Relaxed point defects in CaPtSn (Pnma)

Each is one defect in a periodic cell, named by the atoms that it adds and removes. Nearby atoms may have rearranged, and its site needn't be the most stable one. Unless it was free, the lattice is the bulk crystal's, which may come from another functional.

One Ca vacancy (Ca15Pt16Sn16), relaxed in r2SCAN:
47
Lattice="-7.3516 0 7.9364 7.3516 -9.2029 0 14.7032 -18.4058 15.8728" pbc="T T T"
Sn 6.192 -10.268 3.285
Sn 1.227 -3.491 4.56
Pt 5.79 -8.053 4.817
Pt -1.523 -3.416 4.766
Ca 3.55 -5.78 5.428
Ca -3.802 -1.122 5.428
Ca 7.207 -10.34 6.412
Ca -0.152 -5.805 6.548
Pt 9.472 -12.674 7.104
Pt 2.193 -8.053 7.084
Sn -2.459 -3.407 7.314
Sn 4.911 -8.053 7.359
Sn 9.786 -14.977 8.537
Sn 2.434 -10.331 8.537
Pt -2.213 -5.688 8.748
Pt 5.233 -10.344 8.782
Ca 7.478 -12.625 9.417
Ca 11.145 -17.255 10.424
Ca 3.825 -12.664 10.418
Pt 8.937 -14.899 11.081
Pt 1.586 -10.409 11.081
Sn -1.159 -5.837 11.222
Sn 13.477 -19.539 11.346
Sn 1.178 -8.053 12.351
Sn 8.578 -12.614 12.496
Pt 5.828 -12.689 12.702
Pt 13.134 -17.255 12.805
Ca 10.881 -14.961 13.387
Ca 3.529 -10.347 13.387
Ca 7.207 -14.968 14.348
Ca 14.551 -19.503 14.484
Pt 16.823 -21.837 15.04
Pt 9.431 -17.255 14.975
Sn 4.893 -12.698 15.25
Sn 12.254 -17.255 15.362
Sn 17.114 -24.163 16.435
Sn 9.763 -19.55 16.435
Pt 12.49 -19.62 16.685
Pt 5.233 -14.964 16.718
Ca 7.492 -17.255 17.343
Ca 14.829 -21.886 17.354
Ca 18.538 -26.458 18.363
Ca 11.176 -21.847 18.355
Pt 16.254 -24.18 18.994
Pt 8.902 -19.534 18.994
Sn 13.477 -24.175 19.282
Sn 8.56 -17.255 20.44

One Pt vacancy (Ca16Pt15Sn16), relaxed in r2SCAN:
47
Lattice="-7.3516 0 7.9364 7.3516 -9.2029 0 14.7032 -18.4058 15.8728" pbc="T T T"
Sn 6.112 -10.345 3.351
Sn 1.248 -3.465 4.549
Pt 5.828 -8.053 4.807
Pt -1.533 -3.449 4.782
Ca 3.535 -5.758 5.459
Ca -3.817 -1.144 5.459
Ca 7.184 -10.405 6.421
Ca -0.14 -5.741 6.451
Pt 9.481 -12.635 7.107
Pt 2.149 -8.053 7.118
Sn 4.931 -8.053 7.335
Sn -2.449 -3.451 7.337
Sn 9.784 -14.939 8.536
Sn 2.432 -10.369 8.536
Pt 5.226 -10.348 8.754
Pt -2.166 -5.752 8.757
Ca 7.479 -12.648 9.423
Ca 0.146 -8.053 9.389
Ca 11.144 -17.255 10.413
Ca 3.815 -12.648 10.415
Pt 8.901 -14.958 11.092
Pt 1.549 -10.35 11.092
Sn 13.459 -19.55 11.311
Sn 6.112 -14.963 11.288
Sn 8.599 -12.64 12.485
Sn 1.204 -8.053 12.486
Pt 5.819 -12.656 12.718
Pt 13.128 -17.255 12.757
Ca 10.899 -14.965 13.401
Ca 3.548 -10.343 13.401
Ca 14.563 -19.567 14.388
Ca 7.184 -14.903 14.357
Pt 16.832 -21.876 15.043
Sn 12.263 -17.255 15.299
Sn 4.902 -12.654 15.274
Sn 17.127 -24.175 16.463
Sn 9.775 -19.539 16.463
Pt 12.537 -19.556 16.693
Pt 5.226 -14.96 16.69
Ca 14.831 -21.863 17.36
Ca 7.461 -17.255 17.384
Ca 18.517 -26.458 18.388
Ca 11.167 -21.863 18.352
Pt 16.248 -24.168 19.004
Pt 8.896 -19.545 19.004
Sn 13.459 -24.163 19.247
Sn 8.562 -17.255 20.452

One Sn vacancy (Ca16Pt16Sn15), relaxed in r2SCAN:
47
Lattice="-7.3516 0 7.9364 7.3516 -9.2029 0 14.7032 -18.4058 15.8728" pbc="T T T"
Sn 6.135 -10.346 3.352
Sn 1.233 -3.453 4.622
Pt 5.69 -8.053 4.736
Pt -1.533 -3.451 4.764
Ca 3.57 -5.764 5.425
Ca -3.781 -1.138 5.425
Ca 7.294 -10.154 6.342
Ca -0.132 -5.775 6.452
Pt 9.522 -12.698 7.128
Pt 2.14 -8.053 7.086
Sn 4.915 -8.053 7.337
Sn -2.398 -3.429 7.305
Sn 9.83 -14.991 8.511
Sn 2.478 -10.317 8.511
Pt 5.243 -10.346 8.734
Pt -2.141 -5.731 8.742
Ca 7.474 -12.656 9.415
Ca 0.176 -8.053 9.573
Ca 3.824 -12.635 10.417
Ca 11.092 -17.255 10.453
Pt 8.904 -14.831 11.004
Pt 1.552 -10.477 11.004
Sn 13.442 -19.553 11.303
Sn 6.135 -14.962 11.288
Sn 15.936 -21.855 12.558
Pt 13.107 -17.255 12.703
Pt 5.819 -12.654 12.7
Ca 10.872 -15 13.408
Ca 3.52 -10.308 13.408
Ca 7.294 -15.154 14.278
Ca 14.571 -19.533 14.388
Pt 16.873 -21.813 15.064
Sn 4.954 -12.676 15.242
Pt 9.576 -17.255 15.307
Sn 12.342 -17.255 15.295
Sn 17.13 -24.087 16.485
Sn 9.779 -19.627 16.485
Pt 12.562 -19.577 16.678
Pt 5.243 -14.962 16.671
Ca 14.826 -21.855 17.351
Ca 7.455 -17.255 17.391
Ca 18.499 -26.458 18.33
Ca 11.175 -21.876 18.353
Pt 16.233 -24.135 19.033
Pt 8.881 -19.579 19.033
Sn 13.442 -24.16 19.24
Sn 8.575 -17.255 20.432
